Relaxed structures: P41212 SiO2(100) on R3m BaTiO3(11-20)

2 cells of SiO2(100) on 3 of BaTiO3(11-20), with [001] along [0001]; the film is strained by +1.3% and −1.2% in the plane and −0.2% along its normal. The learned potential PET-MAD placed the film on the substrate, for up to three pairs of terminations. DFT then relaxed up to 6 Å on each side of the interface, with the rest of the substrate held and the rest of the film rigid, and the same atoms of each slab alone.

The interface (21 Ba, 127 O, 32 Si and 21 Ti atoms), relaxed in r2SCAN+rVV10:
201
Lattice="4.0169 5.6645 0 -7.9878 5.6645 0 0 0 51.84" pbc="T T F"
O -2.026 4.232 6.501
O 1.975 4.232 6.501
O -2.011 9.896 6.501
Ba -4.006 5.642 7.534
Ba -0.004 5.642 7.534
Ba 3.998 5.642 7.534
O -0.041 2.667 7.677
O -4.027 8.331 7.677
O -0.026 8.331 7.677
Ti -1.997 3.031 7.757
Ti 2.004 3.031 7.757
Ti -1.982 8.695 7.757
O -6.03 6.909 9.017
O -2.029 6.909 9.017
O 1.973 6.909 9.017
O -2.031 4.158 9.168
O 1.97 4.158 9.168
O -2.016 9.822 9.168
Ba 0.005 2.823 10.531
O -4.062 5.613 10.479
O -0.061 5.613 10.479
O 3.941 5.613 10.479
Ti -5.93 5.744 10.475
Ti -1.928 5.744 10.475
Ti 2.073 5.744 10.475
Ba -3.982 8.488 10.531
Ba 0.02 8.488 10.531
O -2.033 4.17 11.931
O 1.969 4.17 11.931
O -6.026 7.002 11.896
O -2.025 7.002 11.896
O 1.977 7.002 11.896
O -2.017 9.834 11.931
O -0.06 2.771 13.327
Ti -1.955 2.886 13.327
Ti 2.047 2.886 13.327
Ba -3.989 5.661 13.327
Ba 0.013 5.661 13.327
Ba 4.014 5.661 13.327
O -4.047 8.436 13.327
O -0.045 8.436 13.327
Ti -1.939 8.551 13.327
O -2.033 4.17 14.723
O 1.969 4.17 14.723
O -2.017 9.834 14.723
O -6.026 7.002 14.758
O -2.025 7.002 14.758
O 1.977 7.002 14.758
Ba 0.005 2.829 16.154
O -4.054 5.604 16.154
O -0.053 5.604 16.154
O 3.949 5.604 16.154
Ti -5.949 5.718 16.154
Ti -1.947 5.719 16.154
Ti 2.054 5.719 16.154
Ba -3.981 8.493 16.154
Ba 0.02 8.493 16.154
O -6.026 7.002 17.55
O -2.025 7.002 17.55
O 1.977 7.002 17.55
O -2.033 4.17 17.585
O 1.969 4.17 17.585
O -2.017 9.834 17.585
O -0.06 2.771 18.981
Ti -1.955 2.886 18.981
Ti 2.047 2.886 18.981
Ba -3.989 5.661 18.981
Ba 0.013 5.661 18.981
Ba 4.014 5.661 18.981
O -4.047 8.436 18.981
O -0.045 8.436 18.981
Ti -1.939 8.551 18.981
O 1.966 4.147 20.369
O -2.038 4.184 20.358
O -2.036 7.016 20.431
O 1.982 7.009 20.375
O -2.009 9.852 20.383
O -6.027 6.997 20.468
Ba -0.009 2.819 21.783
O -0.059 5.605 21.802
O 3.94 5.603 21.817
Ti -5.929 5.672 21.823
Ti -1.922 5.658 21.841
Ti 2.059 5.76 21.783
Ba -3.963 8.462 21.778
Ba 0.03 8.485 21.798
O -4.082 5.612 21.853
O -2.025 4.204 23.128
O 1.957 6.977 23.121
O -2.065 9.825 23.214
O 1.982 4.215 23.263
O -6.043 6.964 23.342
O -2.028 6.999 23.275
O 0.011 2.751 24.545
Ti 2.033 2.892 24.467
Ti -1.897 8.491 24.541
O -0.089 8.479 24.55
Ba 3.947 5.66 24.635
O -4.123 8.387 24.595
Ti -1.906 2.948 24.675
Ba -0.016 5.629 24.764
Ba -3.921 5.648 24.858
O -1.991 4.22 25.807
O -6.095 4.341 25.887
O 1.974 7.039 25.854
O -2.019 7.152 26.15
O 1.962 3.861 26.202
Si 1.675 6.938 27.428
Si -2.332 9.807 27.466
O 0.104 6.523 27.607
Si -1.394 7.174 27.641
Si 2.589 4.128 27.669
O -3.851 9.309 27.742
O 2.599 5.728 27.98
O -6.082 5.599 28.14
O -1.295 8.736 28.097
O -1.994 2.647 28.174
O -2.229 6.403 28.791
O 1.793 3.422 28.873
Si -2.005 3.107 29.712
Si -6.015 5.943 29.725
O -3.088 4.264 29.982
O 0.851 1.371 30.102
O -0.533 3.639 30.123
Si -3.027 5.875 30.087
O -4.531 6.477 30.083
Si 0.941 2.983 30.158
O -2.398 1.784 30.543
O -6.356 4.59 30.53
O -2.37 6.218 31.521
O 1.605 3.358 31.572
Si 1.592 6.95 32.063
Si -2.402 9.782 32.063
O 2.582 5.692 32.26
O -1.412 8.524 32.26
O 0.102 6.429 32.401
O -3.892 9.261 32.401
Si 2.58 4.113 32.595
Si -1.414 6.945 32.595
O -1.971 2.51 33.01
O -5.965 5.342 33.01
O 2.123 3.86 34.119
O -1.87 6.692 34.119
Si -1.887 3.022 34.536
Si -5.88 5.854 34.536
O -2.877 4.28 34.734
O -6.871 7.112 34.734
O -0.397 3.544 34.873
O -4.391 6.376 34.873
Si 1.118 3.027 35.067
Si -2.876 5.859 35.067
O -2.341 1.797 35.483
O -6.335 4.629 35.483
O 1.575 3.278 36.593
O -2.419 6.111 36.593
Si 1.592 6.95 37.008
Si -2.402 9.782 37.008
O 2.582 5.692 37.205
O -1.412 8.524 37.205
O 0.102 6.429 37.346
O -3.892 9.261 37.346
Si 2.58 4.113 37.54
Si -1.414 6.945 37.54
O -1.971 2.51 37.955
O -5.965 5.342 37.955
O 2.123 3.86 39.065
O -1.87 6.692 39.065
Si -1.887 3.022 39.481
Si -5.88 5.854 39.481
O -2.877 4.28 39.679
O -6.871 7.112 39.679
O -0.397 3.544 39.818
O -4.391 6.376 39.818
Si 1.118 3.027 40.013
Si -2.876 5.859 40.013
O -2.341 1.797 40.428
O -6.335 4.629 40.428
O 1.561 3.296 41.553
O -2.432 6.128 41.553
Si 1.6 6.987 41.967
Si -2.394 9.819 41.967
O 2.591 5.72 42.171
O -1.403 8.552 42.171
O 0.107 6.43 42.276
O -3.887 9.263 42.276
Si 2.608 4.144 42.461
Si -1.386 6.976 42.461
O -1.982 2.585 42.859
O -5.976 5.418 42.859
O 2.068 3.816 43.982
O -1.926 6.648 43.982
Si 0.865 2.902 44.423
Si -3.128 5.734 44.423
Si -2.051 2.804 44.507
Si -6.045 5.637 44.507
O -2.971 4.207 44.649
O -6.965 7.039 44.649
O -0.52 3.546 44.736
O -4.513 6.378 44.736
O 1.564 7.263 45.343
O -2.43 10.096 45.343

The strained slab of P41212 SiO2(100) alone (64 O and 32 Si atoms), relaxed in r2SCAN+rVV10:
96
Lattice="4.0169 5.6645 0 -7.9878 5.6645 0 0 0 32" pbc="T T F"
O 1.504 3.403 6.817
O -1.79 8.189 6.924
O 2.726 5.774 7.565
Si 2.478 4.069 7.779
O 0.157 6.609 7.92
Si 1.704 6.865 7.949
O -3.968 9.219 7.963
Si -2.392 9.303 8.03
O -5.922 5.185 8.134
O -1.91 2.709 8.199
Si -1.331 7.219 8.166
O -2.17 5.963 8.725
O -1.635 8.412 9.251
O 1.973 4.163 9.369
O 1.076 1.601 9.638
Si -5.962 5.958 9.573
Si -1.923 3.144 9.787
O -4.469 6.439 9.979
Si -3.022 5.761 10.102
Si 1.063 3.135 10.18
O -0.481 3.666 10.207
O -3.113 4.141 10.169
O -2.302 1.708 10.469
O -6.489 4.827 10.597
O -2.35 6.209 11.492
O 1.564 3.202 11.714
Si 1.588 6.953 12.044
Si -2.406 9.786 12.044
O 2.578 5.696 12.241
O -1.416 8.528 12.241
O 0.098 6.432 12.382
O -3.896 9.265 12.382
Si 2.576 4.117 12.576
Si -1.418 6.949 12.576
O -1.975 2.514 12.991
O -5.969 5.346 12.991
O 2.12 3.863 14.1
O -1.874 6.695 14.1
Si -1.891 3.026 14.517
Si -5.884 5.858 14.517
O -2.881 4.283 14.715
O -6.875 7.116 14.715
O -0.401 3.548 14.854
O -4.395 6.38 14.854
Si 1.114 3.031 15.048
Si -2.88 5.863 15.048
O -2.345 1.801 15.464
O -6.339 4.633 15.464
O 1.571 3.282 16.574
O -2.423 6.114 16.574
Si 1.588 6.953 16.989
Si -2.406 9.786 16.989
O 2.578 5.696 17.186
O -1.416 8.528 17.186
O 0.098 6.432 17.327
O -3.896 9.265 17.327
Si 2.576 4.117 17.521
Si -1.418 6.949 17.521
O -1.975 2.514 17.936
O -5.969 5.346 17.936
O 2.12 3.863 19.046
O -1.874 6.695 19.046
Si -1.891 3.026 19.462
Si -5.884 5.858 19.462
O -2.881 4.283 19.66
O -6.875 7.116 19.66
O -0.401 3.548 19.799
O -4.395 6.38 19.799
Si 1.114 3.031 19.994
Si -2.88 5.863 19.994
O -2.345 1.801 20.409
O -6.339 4.633 20.409
O 1.558 3.3 21.534
O -2.436 6.132 21.534
Si 1.596 6.99 21.948
Si -2.398 9.822 21.948
O 2.587 5.724 22.152
O -1.407 8.556 22.152
O 0.103 6.434 22.257
O -3.891 9.266 22.257
Si 2.604 4.148 22.442
Si -1.389 6.98 22.442
O -1.986 2.589 22.84
O -5.98 5.421 22.84
O 2.064 3.82 23.963
O -1.929 6.652 23.963
Si 0.862 2.905 24.404
Si -3.132 5.738 24.404
Si -2.055 2.808 24.488
Si -6.049 5.64 24.488
O -2.975 4.211 24.63
O -6.969 7.043 24.63
O -0.524 3.55 24.717
O -4.517 6.382 24.717
O 1.56 7.267 25.324
O -2.434 10.099 25.324

The interface (21 Ba, 127 O, 32 Si and 21 Ti atoms), relaxed in r2SCAN+rVV10:
201
Lattice="4.0169 5.6645 0 -7.9878 5.6645 0 0 0 53.76" pbc="T T F"
O -2.026 4.232 6.867
O 1.975 4.232 6.867
O -2.011 9.896 6.867
Ba -4.006 5.642 7.899
Ba -0.004 5.642 7.899
Ba 3.998 5.642 7.899
O -0.041 2.667 8.043
O -4.027 8.331 8.043
O -0.026 8.331 8.043
Ti -1.997 3.031 8.122
Ti 2.004 3.031 8.122
Ti -1.982 8.695 8.122
O -6.03 6.909 9.383
O -2.029 6.909 9.383
O 1.973 6.909 9.383
O -2.031 4.158 9.534
O 1.97 4.158 9.534
O -2.016 9.822 9.534
O -4.062 5.613 10.844
O -0.061 5.613 10.844
O 3.941 5.613 10.844
Ti -5.93 5.744 10.841
Ti -1.928 5.744 10.841
Ti 2.073 5.744 10.841
Ba 0.005 2.823 10.897
Ba -3.982 8.488 10.897
Ba 0.02 8.488 10.897
O -2.033 4.17 12.297
O 1.969 4.17 12.297
O -6.026 7.002 12.262
O -2.025 7.002 12.262
O 1.977 7.002 12.262
O -2.017 9.834 12.297
O -0.06 2.771 13.693
Ti -1.955 2.886 13.693
Ti 2.047 2.886 13.693
Ba -3.989 5.661 13.693
Ba 0.013 5.661 13.693
Ba 4.014 5.661 13.693
O -4.047 8.436 13.693
O -0.045 8.436 13.693
Ti -1.939 8.551 13.693
O -2.033 4.17 15.089
O 1.969 4.17 15.089
O -6.026 7.002 15.124
O -2.025 7.002 15.124
O 1.977 7.002 15.124
O -2.017 9.834 15.089
Ba 0.005 2.829 16.52
O -4.054 5.604 16.52
O -0.053 5.604 16.52
O 3.949 5.604 16.52
Ti -5.949 5.718 16.52
Ti -1.947 5.719 16.52
Ti 2.054 5.719 16.52
Ba -3.981 8.493 16.52
Ba 0.02 8.493 16.52
O -6.026 7.002 17.916
O -2.025 7.002 17.916
O 1.977 7.002 17.916
O -2.033 4.17 17.951
O 1.969 4.17 17.951
O -2.017 9.834 17.951
O -0.06 2.771 19.347
Ti -1.955 2.886 19.347
Ti 2.047 2.886 19.347
Ba -3.989 5.661 19.347
Ba 0.013 5.661 19.347
Ba 4.014 5.661 19.347
O -4.047 8.436 19.347
O -0.045 8.436 19.347
Ti -1.939 8.551 19.347
O -2.039 4.158 20.715
O -2.022 9.85 20.729
O 1.981 4.187 20.764
O -6.036 7.017 20.779
O -2.023 7.02 20.761
O 1.979 7.002 20.828
Ba 0.044 2.797 22.127
Ba -0.021 8.477 22.147
Ti -5.923 5.646 22.214
O -4.064 5.612 22.17
O -0.061 5.606 22.173
O 3.925 5.61 22.222
Ti -1.933 5.747 22.157
Ti 2.072 5.676 22.177
Ba -3.959 8.479 22.173
O -2.03 4.162 23.501
O -1.997 9.886 23.524
O 1.911 4.215 23.643
O -2.045 6.921 23.558
O -6.02 7.061 23.6
O 1.958 6.952 23.677
Ti -1.974 2.887 24.74
O 0.012 8.359 24.933
Ti -5.888 8.495 24.902
O -4.07 8.499 24.922
O -0.15 2.733 24.97
Ba -4.006 5.643 25.097
Ba -0.044 5.645 25.064
Ti -1.891 8.571 25.144
Ba -3.924 11.28 25.2
O -2.08 4.102 26.249
O -5.96 4.227 26.196
O -6.008 7.106 26.308
O 1.953 4.329 26.499
O -2.067 7.127 26.535
Si -1.736 4.271 27.802
O -0.188 4.782 27.946
Si -5.715 7.2 27.881
Si 1.349 4.218 28
Si -2.642 7.015 28.047
O -4.159 7.575 28.137
O -2.705 5.419 28.401
O 1.328 2.685 28.522
O -1.975 2.85 28.53
O -6.096 5.778 28.539
O 2.144 5.068 29.13
O -1.782 7.719 29.205
Si -2.038 2.502 30.109
Si -6.089 5.329 30.084
O -4.978 4.206 30.387
O -0.934 1.39 30.469
Si 2.964 5.442 30.473
O 0.497 7.653 30.5
Si -1.002 8.26 30.498
O -3.549 10.443 30.46
O -1.692 3.862 30.895
O -5.712 6.657 30.913
O 2.283 5.058 31.88
O -1.677 7.908 31.919
Si -1.664 4.331 32.43
Si -5.657 7.163 32.43
O 1.34 2.756 32.626
O -2.654 5.589 32.626
O -0.174 4.852 32.767
O -4.168 7.684 32.767
Si 1.342 4.335 32.961
Si -2.652 7.168 32.961
O -2.118 3.106 33.377
O -6.112 5.938 33.377
O 1.798 4.589 34.486
O -2.195 7.421 34.486
Si -2.202 2.594 34.902
Si -6.196 5.426 34.902
O -1.212 1.336 35.1
O -5.205 4.169 35.1
O 0.325 7.737 35.239
O -3.669 10.569 35.239
Si 2.804 5.421 35.434
Si -1.19 8.253 35.434
O -1.748 3.819 35.849
O -5.742 6.651 35.849
O 2.347 5.17 36.959
O -1.647 8.002 36.959
Si -1.664 4.331 37.375
Si -5.657 7.163 37.375
O 1.34 2.756 37.571
O -2.654 5.589 37.571
O -0.174 4.852 37.712
O -4.168 7.684 37.712
Si 1.342 4.335 37.906
Si -2.652 7.168 37.906
O -2.118 3.106 38.321
O -6.112 5.938 38.321
O 1.798 4.589 39.431
O -2.195 7.421 39.431
Si -2.202 2.594 39.847
Si -6.196 5.426 39.847
O -1.212 1.336 40.045
O -5.205 4.169 40.045
O 0.325 7.737 40.184
O -3.669 10.569 40.184
Si 2.804 5.421 40.379
Si -1.19 8.253 40.379
O -1.748 3.819 40.794
O -5.742 6.651 40.794
O 2.346 5.224 41.919
O -1.647 8.056 41.919
Si -1.677 4.467 42.255
Si -5.671 7.299 42.255
O 1.265 2.838 42.35
O -2.729 5.67 42.35
O -0.195 4.978 42.603
O -4.188 7.81 42.603
Si 1.302 4.384 42.833
Si -2.692 7.216 42.833
O -2.132 3.336 43.349
O -6.126 6.168 43.349
Si -2.391 2.156 44.344
Si -6.385 4.989 44.344
O 1.716 4.481 44.367
O -2.278 7.314 44.367
O -1.212 1.176 44.603
O -5.206 4.008 44.603
O 0.227 7.572 44.944
O -3.767 10.404 44.944
Si 2.691 5.305 45.415
Si -1.303 8.137 45.415
O 2.39 5.385 46.894
O -1.604 8.217 46.894

The strained slab of P41212 SiO2(100) alone (64 O and 32 Si atoms), relaxed in r2SCAN+rVV10:
96
Lattice="4.0169 5.6645 0 -7.9878 5.6645 0 0 0 34.56" pbc="T T F"
O -1.681 3.645 6.799
O 1.918 3.105 8.203
Si -1.675 3.966 8.275
O -2.753 5.284 8.703
O -0.288 4.528 9.037
Si -5.724 7.64 9.335
O -2.195 2.848 9.386
Si 1.183 4.063 9.369
O -6.171 6.081 9.381
Si -2.834 6.609 9.471
O -4.074 7.57 9.452
O 1.999 5.302 10.015
O -1.672 7.136 10.367
O 1.47 2.846 10.488
O -5.226 4.034 10.838
Si -6.196 5.332 10.836
Si -2.068 2.603 10.946
O -3.662 10.516 11.217
Si 2.876 5.569 11.348
O -0.966 1.505 11.393
Si -1.009 8.202 11.416
O 0.516 7.772 11.54
O -1.715 3.969 11.738
O -5.595 6.443 11.849
O 2.276 5.098 12.768
O -1.712 8.031 12.847
Si -1.663 4.33 13.301
Si -5.657 7.162 13.301
O 1.341 2.755 13.498
O -2.653 5.588 13.498
O -0.173 4.851 13.639
O -4.167 7.683 13.639
Si 1.343 4.334 13.833
Si -2.651 7.166 13.833
O -2.117 3.105 14.248
O -6.111 5.937 14.248
O 1.799 4.588 15.357
O -2.195 7.42 15.357
Si -2.201 2.593 15.774
Si -6.195 5.425 15.774
O -1.211 1.335 15.972
O -5.205 4.168 15.972
O 0.326 7.735 16.111
O -3.668 10.568 16.111
Si 2.805 5.42 16.305
Si -1.189 8.252 16.305
O -1.747 3.818 16.721
O -5.741 6.65 16.721
O 2.348 5.169 17.831
O -1.646 8.001 17.831
Si -1.663 4.33 18.246
Si -5.657 7.162 18.246
O 1.341 2.755 18.443
O -2.653 5.588 18.443
O -0.173 4.851 18.584
O -4.167 7.683 18.584
Si 1.343 4.334 18.778
Si -2.651 7.166 18.778
O -2.117 3.105 19.193
O -6.111 5.937 19.193
O 1.799 4.588 20.302
O -2.195 7.42 20.302
Si -2.201 2.593 20.719
Si -6.195 5.425 20.719
O -1.211 1.335 20.917
O -5.205 4.168 20.917
O 0.326 7.735 21.056
O -3.668 10.568 21.056
Si 2.805 5.42 21.25
Si -1.189 8.252 21.25
O -1.747 3.818 21.666
O -5.741 6.65 21.666
O 2.347 5.223 22.791
O -1.647 8.055 22.791
Si -1.676 4.466 23.127
Si -5.67 7.298 23.127
O 1.266 2.837 23.222
O -2.728 5.669 23.222
O -0.194 4.977 23.474
O -4.187 7.809 23.474
Si 1.302 4.383 23.705
Si -2.691 7.215 23.705
O -2.131 3.335 24.221
O -6.125 6.167 24.221
Si -2.39 2.155 25.216
O 1.717 4.48 25.239
Si -6.384 4.988 25.216
O -2.277 7.312 25.239
O -1.211 1.175 25.474
O -5.205 4.007 25.474
O 0.228 7.571 25.816
O -3.766 10.403 25.816
Si 2.692 5.304 26.287
Si -1.302 8.136 26.287
O 2.391 5.384 27.766
O -1.603 8.216 27.766
